Relaxed point defects in Ca3Sn2S3Se2 (I4/mmm)

Each is one defect in a periodic cell, named by the atoms that it adds and removes. Nearby atoms may have rearranged, and its site needn't be the most stable one. Unless it was free, the lattice is the bulk crystal's, which may come from another functional.

One interstitial S atom (Ca27S28Se18Sn18, charge -2), relaxed in r2SCAN+rVV10:
91
Lattice="12.3461 0 0 0 12.3461 0 6.173 6.173 14.567" pbc="T T T"
Ca -0.002 -0.001 -0.001
Ca 8.225 -0.001 -0.001
S 10.284 2.059 -0.001
Ca 12.344 4.121 0
Ca 8.235 8.226 0.013
Ca 12.338 8.228 0.012
S 6.167 10.281 -0.001
S 2.068 2.064 0.11
S 6.162 2.056 0.109
Sn 6.127 2.045 2.842
Sn 2.102 2.072 2.84
Sn 10.29 2.059 2.934
Se 8.158 4.065 2.893
Se 12.371 4.095 2.899
Se 4.14 4.177 2.914
Sn 2.044 6.182 2.917
Sn 6.196 6.189 2.917
Se 4.106 8.238 2.941
Sn 2.032 10.273 2.923
Sn 6.185 10.283 2.914
Se 4.076 12.302 2.914
Se 8.191 12.382 2.898
Se 12.401 12.416 2.894
Sn 10.278 6.074 3.007
Se 12.293 8.201 2.961
Se 8.269 8.278 2.962
Sn 10.298 10.39 3.005
S 10.297 10.727 5.545
S 10.285 5.731 5.551
Ca 8.182 4.028 5.847
Ca 12.391 4.035 5.847
Ca 8.187 12.418 5.848
Ca 12.399 12.423 5.847
Ca 4.119 4.101 5.863
S 6.154 6.153 5.865
S 14.429 6.152 5.864
Ca 4.119 8.227 5.891
Ca 8.125 8.226 5.897
Ca 12.45 8.226 5.895
S 6.156 10.297 5.864
S 14.431 10.298 5.865
Ca 4.118 12.354 5.862
S 6.135 14.396 5.903
S 10.292 14.397 5.871
S 14.447 14.402 5.908
S 10.287 8.238 7.272
S 4.108 4.077 8.66
S 8.209 4.096 8.697
S 12.351 4.105 8.701
Ca 6.09 6.124 8.717
Ca 10.28 6.082 8.661
Ca 14.474 6.133 8.716
S 4.111 8.235 8.692
Ca 6.097 10.332 8.716
Ca 14.482 10.337 8.717
Ca 10.283 10.389 8.668
S 4.113 12.387 8.656
S 8.208 12.371 8.7
S 12.357 12.368 8.7
Ca 6.157 14.405 8.698
Ca 10.285 14.406 8.671
Ca 14.408 14.406 8.701
S 7.796 8.225 9.016
S 12.774 8.24 9.012
Se 10.334 6.209 11.6
Sn 8.132 8.217 11.558
Sn 12.445 8.238 11.556
Sn 16.46 8.232 11.627
Se 10.256 10.233 11.603
Sn 8.242 12.334 11.644
Sn 12.327 12.32 11.64
Se 6.233 14.426 11.646
Se 10.298 14.394 11.622
Se 14.357 14.363 11.649
Sn 8.246 16.484 11.641
Sn 12.336 16.472 11.641
Se 6.121 6.1 11.67
Se 14.438 6.134 11.665
Se 6.154 10.315 11.665
Se 14.469 10.343 11.671
Sn 16.474 12.389 11.721
Sn 16.449 16.414 11.722
S 16.454 16.448 14.45
S 16.461 12.355 14.451
Ca 10.289 6.179 14.551
Ca 10.292 10.285 14.551
Ca 14.4 10.291 14.565
S 8.238 12.352 14.564
S 12.342 12.351 14.565
Ca 10.29 14.402 14.565
S 8.236 16.455 14.563

One interstitial Se atom (Ca27S27Se19Sn18, charge -2), loosely relaxed in r2SCAN+rVV10:
91
Lattice="12.3461 0 0 0 12.3461 0 6.173 6.173 14.567" pbc="T T T"
Ca 4.133 0.034 0.02
S 10.285 2.045 0.029
S 2.108 2.068 0.006
S 6.124 2.052 0.006
Ca 4.098 4.089 0.023
S 6.072 6.099 0.01
Ca 4.119 8.234 0.025
S 2.163 10.371 0.014
Se 10.296 8.12 0.965
Sn 10.292 2.048 2.849
Sn 10.268 10.072 2.786
Sn 1.989 2.045 2.93
Sn 6.243 2.083 2.927
Se 12.332 4.12 2.924
Se 8.292 4.223 2.925
Sn 10.339 6.348 2.943
Se 12.286 12.287 2.921
Se 8.205 12.381 2.934
Se 4.168 12.457 2.947
Se 4.042 4.06 2.953
Sn 2.071 6.146 2.976
Sn 6.127 6.106 3.003
Se 4.103 8.248 2.961
Sn 6.15 10.323 2.999
Sn 2.116 10.372 3.011
Se 7.947 8.188 3.174
Se 12.612 8.336 3.193
Ca 4.122 12.382 5.846
Ca 4.11 4.089 5.861
Ca 8.258 4.126 5.883
Ca 12.32 4.123 5.881
S 6.161 6.152 5.883
S 14.408 6.162 5.871
Ca 4.116 8.231 5.884
S 6.168 10.301 5.871
S 14.429 10.308 5.886
Ca 8.264 12.331 5.873
Ca 12.318 12.325 5.873
S 6.217 14.409 5.856
S 10.292 14.399 5.888
S 14.366 14.4 5.856
S 10.279 6.165 6.029
Ca 8.246 8.234 5.982
Ca 12.327 8.23 5.989
S 10.294 10.283 5.985
S 4.104 4.111 8.602
S 4.116 12.362 8.578
S 8.211 4.102 8.725
S 12.345 4.107 8.714
Ca 6.143 6.154 8.681
Ca 14.422 6.157 8.677
S 4.111 8.238 8.693
Ca 6.152 10.315 8.67
Ca 10.286 10.303 8.731
Ca 14.426 10.316 8.676
S 8.221 12.362 8.707
S 12.347 12.363 8.717
Ca 6.136 14.403 8.685
Ca 10.283 14.405 8.695
Ca 14.429 14.408 8.687
Ca 10.277 6.157 8.757
S 8.215 8.238 8.765
S 12.348 8.23 8.768
Se 6.239 6.217 11.58
Se 14.389 6.197 11.587
Sn 8.255 8.238 11.62
Sn 12.315 8.211 11.625
Se 6.23 10.247 11.575
Se 14.33 10.202 11.563
Se 10.331 10.309 11.644
Sn 8.222 12.347 11.639
Sn 12.363 12.348 11.64
Se 6.144 14.336 11.644
Se 10.303 14.397 11.638
Sn 8.208 16.456 11.639
Sn 12.36 16.459 11.635
Se 10.259 6.116 11.653
Sn 16.46 8.234 11.7
Sn 16.439 12.243 11.696
Se 14.445 14.428 11.653
Sn 16.473 16.539 11.734
S 16.424 11.735 14.131
S 16.492 16.993 14.228
Ca 14.359 6.245 14.547
Ca 6.243 6.277 14.548
Ca 6.219 10.209 14.536
Ca 14.327 10.178 14.537
Ca 14.015 14.356 14.524
Ca 6.561 14.474 14.518
S 8.289 12.313 14.558
S 12.286 16.505 14.564

One interstitial Se atom (Ca27S27Se19Sn18, charge -1, atomic moments summing to 0.6 μB), relaxed in r2SCAN+rVV10:
91
Lattice="12.3461 0 0 0 12.3461 0 6.173 6.173 14.567" pbc="T T T"
Ca 8.205 0.033 0.007
Ca 0.023 0.055 0.004
Ca 4.124 0.063 0.015
S 6.11 2.042 0.005
S 2.102 2.061 0.018
Ca 0.146 4.035 -0.001
Ca 8.047 3.994 0.026
Ca 4.105 4.141 0.008
S 2.086 6.214 -0.001
S 6.144 6.193 0.016
Ca 4.128 8.276 0.018
Ca 7.993 8.398 0.015
S 2.162 10.417 0.031
S 6.104 10.384 0.009
S 10.28 1.96 0.068
Se 10.34 7.213 0.737
Sn 10.285 10.188 2.723
Sn 10.287 2.047 2.873
Sn 2.03 2.071 2.935
Sn 6.233 2.127 2.942
Se 4.044 4.101 2.948
Se 12.273 4.196 2.929
Sn 2.051 6.2 2.928
Se 12.255 12.312 2.933
Se 4.18 12.569 2.93
Se 8.347 4.323 2.962
Sn 6.156 6.168 2.961
Se 4.075 8.272 2.96
Se 8.006 8.273 3.019
Sn 6.15 10.315 3.02
Sn 2.143 10.389 2.993
Se 8.208 12.36 2.953
Se 12.571 8.446 3.061
Sn 10.374 6.294 3.222
Ca 4.115 12.393 5.808
Ca 4.11 4.122 5.885
Ca 8.253 4.13 5.92
Ca 12.329 4.126 5.913
S 6.172 6.172 5.893
S 14.396 6.178 5.886
Ca 4.106 8.234 5.898
Ca 8.24 8.232 5.923
Ca 12.324 8.237 5.93
S 6.175 10.299 5.863
S 10.285 10.272 5.901
S 14.414 10.308 5.866
Ca 8.265 12.346 5.882
Ca 12.318 12.34 5.876
S 6.208 14.431 5.853
S 10.295 14.409 5.902
S 14.38 14.423 5.864
S 10.276 6.143 6.13
S 4.119 12.381 8.507
S 4.104 4.126 8.689
S 12.359 4.113 8.743
Ca 6.147 6.182 8.708
Ca 14.412 6.189 8.708
S 8.217 8.243 8.738
S 12.339 8.241 8.737
S 4.111 8.255 8.711
Ca 6.159 10.315 8.667
Ca 10.289 10.307 8.697
Ca 14.412 10.316 8.661
S 8.225 12.365 8.703
S 12.342 12.364 8.708
Ca 6.151 14.403 8.688
Ca 10.287 14.411 8.708
Ca 14.412 14.406 8.694
S 8.199 4.109 8.758
Ca 10.287 6.158 8.812
Se 14.257 10.171 11.535
Sn 16.41 12.256 11.473
Se 6.184 6.189 11.628
Se 14.451 6.21 11.638
Sn 8.239 8.243 11.59
Sn 12.299 8.206 11.608
Se 6.313 10.268 11.567
Se 10.317 10.292 11.633
Sn 8.232 12.371 11.636
Se 10.322 14.43 11.647
Sn 8.202 16.455 11.646
Se 10.253 6.079 11.676
Sn 16.462 8.291 11.743
Sn 12.354 12.351 11.664
Se 6.111 14.308 11.655
Se 14.445 14.383 11.675
Sn 12.355 16.481 11.653
Sn 16.461 16.482 11.7
S 16.418 11.374 13.841
S 16.47 16.654 14.491
Ca 6.457 14.628 14.561

One interstitial Ca atom (Ca28S27Se18Sn18, charge +2), loosely relaxed in r2SCAN+rVV10:
91
Lattice="12.3461 0 0 0 12.3461 0 6.173 6.173 14.567" pbc="T T T"
S 10.286 2.057 0.038
Ca 4.109 4.113 0.018
Ca 4.116 8.228 0.008
Ca 4.126 12.347 0.016
S 2.074 2.045 0.077
S 6.155 2.072 0.079
S 2.058 6.171 0.052
S 6.162 6.162 0.064
S 2.068 10.297 0.065
S 6.17 10.288 0.052
Sn 10.357 5.849 2.505
Sn 10.213 10.611 2.511
Sn 2.095 2.008 2.89
Sn 6.14 2.113 2.888
Sn 10.281 2.055 2.872
Se 12.333 4.103 2.909
Se 8.277 4.158 2.902
Sn 6.099 6.115 2.868
Sn 2.096 6.167 2.862
Se 7.928 8.18 2.907
Se 12.635 8.289 2.903
Sn 2.134 10.342 2.874
Sn 6.132 10.298 2.862
Se 12.289 12.313 2.905
Se 8.233 12.353 2.913
Se 4.078 3.999 2.959
Se 4.113 8.231 2.951
Se 4.15 12.47 2.959
Ca 10.284 8.227 4.217
Ca 4.111 4.075 5.918
Ca 8.239 4.124 5.909
Ca 12.341 4.129 5.912
S 6.128 6.135 5.94
S 14.442 6.143 5.934
Ca 4.113 8.229 5.916
S 6.14 10.307 5.937
S 14.455 10.324 5.939
Ca 8.238 12.332 5.911
Ca 12.34 12.332 5.913
Ca 4.126 12.383 5.917
S 6.199 14.405 5.908
S 10.294 14.4 5.889
S 14.385 14.397 5.906
S 10.29 6.224 6.009
S 10.292 10.23 6.005
Ca 7.928 8.214 6.133
Ca 12.654 8.242 6.13
Ca 6.14 6.147 8.747
Ca 14.419 6.153 8.743
Ca 6.149 10.314 8.744
Ca 14.425 10.322 8.745
Ca 6.204 14.408 8.709
Ca 10.283 14.408 8.708
Ca 14.365 14.404 8.709
S 4.106 4.093 8.771
S 8.232 4.128 8.756
S 12.332 4.127 8.751
Ca 10.283 6.188 8.767
S 4.109 8.238 8.755
S 8.189 8.233 8.843
S 12.371 8.243 8.842
Ca 10.278 10.284 8.764
S 8.23 12.346 8.75
S 12.331 12.343 8.758
S 4.115 12.377 8.77
Sn 16.464 12.356 11.534
Sn 16.448 16.455 11.535
Se 6.171 6.15 11.641
Se 14.412 6.157 11.639
Sn 16.456 8.231 11.627
Se 6.179 10.285 11.639
Se 14.421 10.292 11.64
Sn 12.334 12.347 11.617
Sn 8.235 12.351 11.618
Se 6.187 14.399 11.636
Se 10.298 14.394 11.639
Se 14.407 14.386 11.635
Sn 8.239 16.462 11.621
Sn 12.339 16.458 11.619
Se 10.305 6.17 11.666
Sn 8.221 8.222 11.668
Sn 12.351 8.241 11.667
Se 10.29 10.27 11.667
Ca 6.2 6.2 14.543
Ca 14.358 6.217 14.538
Ca 6.215 10.241 14.537
Ca 14.372 10.257 14.543
S 16.48 12.291 14.544
S 16.441 16.508 14.549
Ca 6.226 14.406 14.557
Ca 14.348 14.395 14.558

One interstitial Ca atom (Ca28S27Se18Sn18, charge +1, atomic moments summing to 0.5 μB), loosely relaxed in r2SCAN+rVV10:
91
Lattice="12.3461 0 0 0 12.3461 0 6.173 6.173 14.567" pbc="T T T"
S 10.284 2.059 0.024
Ca 4.106 4.111 0.033
S 2.055 6.171 0.047
Ca 0.038 8.24 0.007
Ca 4.115 8.228 0.022
Ca 8.191 8.216 0.008
S 6.174 10.287 0.046
Ca 4.131 12.35 0.028
S 2.07 2.048 0.068
S 6.164 2.065 0.068
S 6.159 6.158 0.053
S 2.073 10.305 0.052
Sn 10.338 5.85 2.483
Sn 10.244 10.627 2.464
Sn 2.071 2.023 2.919
Sn 10.284 2.049 2.852
Sn 6.156 2.099 2.924
Se 12.361 4.083 2.91
Se 8.261 4.165 2.898
Sn 2.089 6.144 2.885
Sn 6.083 6.105 2.882
Se 7.9 8.177 2.907
Se 12.665 8.301 2.903
Sn 6.128 10.32 2.883
Sn 2.144 10.353 2.889
Se 12.32 12.316 2.902
Se 8.178 12.392 2.92
Se 4.045 4.008 2.965
Se 4.109 8.231 2.958
Se 4.168 12.477 2.966
Ca 10.285 8.245 4.167
Ca 4.11 4.073 5.913
Ca 8.246 4.125 5.902
Ca 12.338 4.123 5.903
S 6.132 6.131 5.939
S 14.443 6.142 5.94
Ca 4.12 8.226 5.909
S 6.14 10.31 5.942
S 14.452 10.321 5.939
Ca 8.235 12.34 5.902
Ca 12.334 12.334 5.902
Ca 4.128 12.383 5.912
S 6.198 14.41 5.923
S 10.29 14.399 5.889
S 14.385 14.392 5.917
S 10.292 6.234 5.995
S 10.284 10.232 6
Ca 7.937 8.217 6.113
Ca 12.64 8.236 6.107
S 8.235 4.131 8.748
S 12.331 4.126 8.746
Ca 6.14 6.144 8.745
Ca 14.418 6.148 8.744
S 4.108 8.237 8.749
Ca 6.152 10.313 8.745
Ca 14.422 10.321 8.743
S 8.232 12.345 8.745
Ca 6.205 14.408 8.714
Ca 10.281 14.409 8.703
Ca 14.367 14.405 8.709
S 4.107 4.09 8.758
Ca 10.286 6.19 8.757
S 8.188 8.231 8.832
S 12.377 8.241 8.829
Ca 10.278 10.28 8.759
S 12.33 12.344 8.751
S 4.115 12.377 8.76
Se 6.172 6.145 11.644
Se 14.413 6.156 11.646
Sn 16.461 8.229 11.637
Se 6.181 10.284 11.644
Se 14.423 10.294 11.641
Sn 8.237 12.348 11.641
Sn 12.329 12.343 11.638
Sn 16.469 12.358 11.552
Se 6.201 14.397 11.64
Se 10.298 14.392 11.642
Se 14.398 14.382 11.637
Sn 16.453 16.445 11.557
Sn 8.243 16.461 11.643
Sn 12.339 16.457 11.639
Se 10.304 6.172 11.669
Sn 8.22 8.22 11.69
Sn 12.35 8.236 11.686
Se 10.288 10.263 11.673
Ca 14.369 10.257 14.547
S 16.468 12.302 14.501
S 16.457 16.485 14.481
Ca 6.199 6.199 14.55
Ca 14.374 6.198 14.56
Ca 6.209 10.252 14.551

One interstitial Sn atom (Ca27S27Se18Sn19, charge +2), loosely relaxed in r2SCAN+rVV10:
91
Lattice="12.3461 0 0 0 12.3461 0 6.173 6.173 14.567" pbc="T T T"
Ca 4.129 0.011 0
S 10.285 2.058 0.032
S 6.148 6.149 0.045
S 10.308 6.141 0.001
S 2.061 6.166 0.039
S 2.079 10.314 0.047
S 6.166 10.3 0.038
S 2.069 2.043 0.069
S 6.158 2.076 0.071
Sn 10.361 5.818 2.524
Sn 10.205 10.657 2.513
Sn 2.092 1.983 2.88
Sn 6.128 2.138 2.873
Sn 10.287 2.06 2.887
Se 12.351 4.121 2.909
Se 8.293 4.195 2.899
Sn 6.039 6.076 2.856
Sn 2.111 6.164 2.859
Se 7.802 8.124 2.864
Se 4.109 8.238 2.937
Se 12.764 8.34 2.875
Sn 6.111 10.299 2.857
Sn 2.188 10.386 2.861
Se 12.268 12.276 2.895
Se 8.219 12.352 2.905
Se 4.031 3.944 2.957
Se 4.189 12.52 2.959
Sn 10.282 8.247 3.973
Ca 4.107 4.089 5.919
Ca 8.242 4.118 5.925
Ca 12.334 4.12 5.931
S 6.148 6.141 5.911
S 14.42 6.16 5.907
Ca 4.119 8.227 5.915
S 6.166 10.29 5.908
S 14.437 10.31 5.911
Ca 8.239 12.342 5.931
Ca 12.335 12.34 5.92
Ca 4.13 12.362 5.922
S 6.183 14.402 5.901
S 10.291 14.399 5.865
S 14.403 14.394 5.897
S 10.291 6.083 6.036
S 10.289 10.374 6.038
Ca 8.076 8.206 6.069
Ca 12.506 8.245 6.068
Ca 6.154 6.163 8.715
Ca 14.401 6.173 8.711
S 4.109 8.235 8.75
Ca 6.163 10.293 8.713
Ca 14.41 10.3 8.718
Ca 6.197 14.406 8.704
Ca 10.284 14.405 8.687
Ca 14.374 14.4 8.698
S 4.104 4.102 8.769
S 8.215 4.114 8.77
S 12.35 4.11 8.767
Ca 10.285 6.162 8.752
S 8.204 8.23 8.822
S 12.35 8.241 8.823
Ca 10.279 10.298 8.754
S 4.116 12.364 8.772
S 8.214 12.357 8.767
S 12.347 12.355 8.768
Sn 16.466 12.341 11.5
Sn 16.45 16.47 11.492
Se 6.178 6.154 11.619
Se 14.413 6.159 11.614
Sn 8.229 8.223 11.621
Sn 12.344 8.244 11.623
Sn 16.458 8.234 11.605
Se 6.186 10.281 11.617
Se 14.42 10.288 11.622
Sn 8.233 12.349 11.596
Sn 12.331 12.342 11.594
Se 6.182 14.398 11.627
Se 10.299 14.392 11.621
Se 14.417 14.384 11.621
Sn 8.241 16.465 11.596
Sn 12.34 16.457 11.598
Se 10.309 6.171 11.655
Se 10.294 10.27 11.655
Ca 6.207 6.206 14.521
Ca 14.35 6.225 14.509
Ca 6.22 10.242 14.516
Ca 14.37 10.26 14.522
Ca 6.248 14.413 14.539
Ca 14.326 14.393 14.534
Ca 10.273 10.276 14.565
Ca 10.286 14.404 14.554
S 16.44 16.496 14.565

One interstitial Sn atom (Ca27S27Se18Sn19, charge +1, atomic moments summing to 0.6 μB), loosely relaxed in r2SCAN+rVV10:
91
Lattice="12.3461 0 0 0 12.3461 0 6.173 6.173 14.567" pbc="T T T"
Ca 4.135 0.015 0.02
S 10.287 2.048 0.036
Ca 4.101 4.096 0.017
S 6.148 6.144 0.04
S 2.06 6.159 0.036
Ca 4.114 8.228 0.004
S 2.084 10.314 0.045
S 6.172 10.297 0.04
S 2.065 2.044 0.063
S 6.167 2.071 0.065
Sn 10.176 10.731 2.41
Sn 10.366 5.835 2.535
Sn 2.067 2.005 2.923
Sn 10.269 2.049 2.89
Sn 6.158 2.137 2.94
Se 12.36 4.103 2.909
Se 8.3 4.215 2.902
Sn 2.127 6.13 2.901
Sn 6.031 6.061 2.882
Se 7.757 8.137 2.857
Se 4.112 8.217 2.944
Se 12.814 8.341 2.869
Sn 6.085 10.321 2.895
Sn 2.203 10.397 2.893
Se 12.311 12.267 2.89
Se 8.102 12.413 2.927
Se 4.008 3.954 2.964
Se 4.198 12.562 2.971
Sn 10.287 8.337 3.813
Ca 4.108 4.099 5.91
Ca 8.26 4.123 5.92
Ca 12.327 4.117 5.925
S 6.163 6.147 5.902
S 14.412 6.159 5.906
Ca 4.12 8.224 5.905
S 6.177 10.281 5.906
S 14.422 10.295 5.905
Ca 8.241 12.343 5.921
Ca 12.329 12.332 5.913
Ca 4.129 12.35 5.912
S 6.178 14.408 5.913
S 10.292 14.396 5.87
S 14.405 14.39 5.902
Ca 8.168 8.199 6.009
Ca 12.42 8.221 6.012
S 10.286 10.409 6.05
S 10.299 6.046 6.053
S 4.105 4.107 8.745
Ca 6.166 6.17 8.704
Ca 14.392 6.177 8.709
S 4.108 8.234 8.744
Ca 6.175 10.285 8.708
Ca 14.398 10.288 8.708
Ca 6.194 14.404 8.711
Ca 10.285 14.402 8.69
Ca 14.377 14.4 8.701
S 8.212 4.108 8.772
S 12.356 4.102 8.771
Ca 10.288 6.153 8.754
S 8.214 8.228 8.798
S 12.344 8.238 8.801
Ca 10.279 10.301 8.754
S 4.114 12.356 8.759
S 8.21 12.36 8.766
S 12.351 12.357 8.77
Sn 16.47 12.339 11.515
Sn 16.456 16.462 11.504
Se 6.179 6.153 11.617
Se 14.415 6.157 11.627
Sn 8.23 8.221 11.634
Sn 12.342 8.237 11.642
Sn 16.46 8.23 11.611
Se 6.184 10.278 11.622
Se 14.421 10.284 11.624
Sn 8.229 12.346 11.62
Sn 12.332 12.342 11.612
Se 6.185 14.392 11.635
Se 10.298 14.39 11.631
Se 14.416 14.382 11.627
Sn 8.236 16.46 11.615
Sn 12.344 16.455 11.617
Se 10.303 6.166 11.667
Se 10.294 10.268 11.665
Ca 6.216 6.199 14.519
Ca 14.357 6.211 14.537
Ca 6.22 10.242 14.525
Ca 14.367 10.255 14.534
S 16.462 16.464 14.46
S 16.479 12.307 14.554
Ca 6.239 14.409 14.554
Ca 14.344 14.384 14.55

S in place of one Ca atom (Ca26S28Se18Sn18, charge -2), relaxed in r2SCAN+rVV10:
90
Lattice="12.3461 0 0 0 12.3461 0 6.173 6.173 14.567" pbc="T T T"
Ca 12.345 12.343 0.026
S 6.175 6.186 0.113
Sn 6.172 2.059 2.948
Se 4.119 4.137 2.9
Se 8.213 4.117 2.898
Se 12.334 4.122 2.926
Sn 2.061 6.17 2.947
Sn 6.176 6.181 2.894
Sn 10.282 6.156 2.947
Se 4.101 8.231 2.896
Se 12.328 8.229 2.921
Se 8.241 8.258 2.91
Sn 6.16 10.281 2.942
Se 8.212 12.348 2.918
Se 4.103 12.351 2.927
Sn 2.04 2.04 3.044
Se 12.356 12.369 2.99
Sn 10.328 2.012 3.077
Sn 2.011 10.328 3.086
Sn 10.332 10.33 3.089
S 14.576 14.566 5.719
Ca 8.195 4.132 5.845
Ca 4.175 4.169 5.824
S 10.297 6.149 5.799
S 14.391 6.159 5.799
Ca 4.138 8.19 5.843
Ca 8.191 8.186 5.835
Ca 12.333 8.257 5.842
S 14.519 10.126 5.752
S 10.179 10.168 5.796
S 6.16 10.286 5.8
Ca 8.265 12.326 5.841
S 6.169 14.378 5.798
S 10.135 14.508 5.751
Ca 12.348 4.023 5.853
S 6.179 6.173 5.858
Ca 4.031 12.342 5.853
S 12.816 12.812 7.475
Ca 14.287 10.421 8.537
Ca 10.422 14.285 8.538
S 8.248 4.089 8.647
S 4.17 4.177 8.633
Ca 10.272 6.125 8.632
Ca 14.402 6.221 8.634
S 8.15 8.155 8.641
S 12.305 8.202 8.637
S 4.079 8.26 8.648
Ca 10.099 10.102 8.598
Ca 6.124 10.276 8.632
S 8.197 12.316 8.636
Ca 6.217 14.406 8.635
Ca 14.543 14.549 8.629
S 12.363 4.146 8.672
Ca 6.166 6.17 8.673
S 4.138 12.373 8.67
S 11.973 11.966 9.204
Se 6.166 6.14 11.63
Se 10.313 6.168 11.598
Se 14.422 6.169 11.597
Sn 12.351 8.249 11.618
Sn 16.458 8.243 11.644
Se 10.267 10.24 11.632
Se 6.198 10.29 11.598
Se 14.425 10.293 11.572
Sn 16.469 12.344 11.637
Sn 8.251 12.352 11.62
Se 6.192 14.391 11.599
Se 10.321 14.404 11.578
Se 14.388 14.362 11.6
Sn 12.347 16.468 11.635
Sn 8.212 8.211 11.71
Sn 8.243 16.453 11.652
Sn 16.469 16.467 11.696
Sn 12.355 12.352 11.863
Ca 10.287 6.166 14.549
Ca 14.416 6.18 14.542
S 8.234 8.23 14.463
S 12.35 8.233 14.494
S 16.463 8.234 14.463
Ca 6.169 10.282 14.548
Ca 14.427 10.266 14.541
S 8.235 12.346 14.495
S 16.461 12.345 14.509
Ca 6.182 14.411 14.544
Ca 10.27 14.426 14.543
S 8.236 16.461 14.463
S 12.35 16.463 14.511
S 16.46 16.457 14.468
Ca 10.278 10.275 14.56
Ca 14.423 14.422 14.555

S in place of one Ca atom (Ca26S28Se18Sn18, charge -4), relaxed in r2SCAN+rVV10:
90
Lattice="12.3461 0 0 0 12.3461 0 6.173 6.173 14.567" pbc="T T T"
Ca 4.109 0.023 0.014
S 6.174 2.09 -0.001
S 2.046 6.182 0.013
S 10.303 6.185 0.013
S 6.17 10.309 0.024
Ca 8.232 12.359 0.035
Ca 12.345 3.796 0.056
S 2.573 2.33 0.312
S 9.78 2.319 0.303
Sn 1.989 10.366 2.714
Sn 10.36 10.367 2.743
Sn 6.172 2.09 2.837
Sn 2.048 6.166 2.828
Sn 10.295 6.171 2.834
Sn 10.274 2.033 2.858
Sn 2.104 2.068 2.865
Sn 6.188 6.243 2.936
Se 4.048 8.25 2.91
Se 8.273 8.315 2.905
Se 12.326 8.269 2.91
Sn 6.165 10.27 2.893
Se 4.113 12.358 2.949
Se 12.366 12.429 2.929
Se 12.302 4.118 2.95
Se 4.162 4.23 2.978
Se 8.18 4.191 2.957
Se 8.173 12.346 2.976
S 6.176 6.168 5.71
Ca 4.061 8.254 5.828
Ca 8.276 8.26 5.828
Ca 4.074 4.072 5.87
Ca 8.263 4.075 5.859
Ca 12.344 4.087 5.91
S 14.384 6.149 5.882
S 10.308 6.155 5.871
Ca 12.348 8.233 5.877
S 6.172 10.286 5.859
S 10.307 10.29 5.894
S 14.386 10.289 5.896
Ca 4.098 12.327 5.907
Ca 8.243 12.33 5.913
Ca 12.347 12.331 5.874
S 6.172 14.381 5.877
S 10.297 14.378 5.957
S 14.394 14.373 5.973
Ca 6.165 6.205 8.422
S 4.084 4.081 8.637
S 8.246 4.078 8.628
S 4.105 8.208 8.571
S 8.225 8.214 8.57
S 12.335 4.123 8.729
Ca 10.236 6.186 8.711
Ca 14.44 6.185 8.729
S 12.336 8.206 8.699
Ca 6.163 10.189 8.717
Ca 10.247 10.231 8.715
Ca 14.429 10.231 8.713
S 4.127 12.315 8.72
S 8.202 12.316 8.723
S 12.335 12.308 8.704
Ca 6.168 14.406 8.697
Ca 10.276 14.389 8.726
Ca 14.404 14.388 8.729
Se 6.182 5.915 11.093
Se 10.344 6.129 11.649
Se 10.289 10.2 11.643
Se 14.408 10.236 11.636
Sn 12.345 12.259 11.573
Se 6.194 14.33 11.632
Se 10.261 14.334 11.628
Se 14.443 14.35 11.629
Se 14.402 6.08 11.692
Sn 12.34 8.228 11.708
Se 6.191 10.221 11.672
Sn 8.248 12.243 11.691
Sn 16.448 12.261 11.695
Sn 8.21 16.441 11.7
Sn 16.469 16.437 11.71
Sn 12.326 16.45 11.671
Sn 7.904 7.895 12.207
Sn 16.779 7.878 12.245
S 6.186 7.252 13.95
S 12.356 12.484 14.524
Ca 10.286 14.427 14.544
Ca 14.414 14.435 14.542
Ca 10.432 10.479 14.565
Ca 14.271 10.473 14.559
Ca 6.174 14.457 14.551
S 8.314 16.397 14.554
S 16.387 16.396 14.563
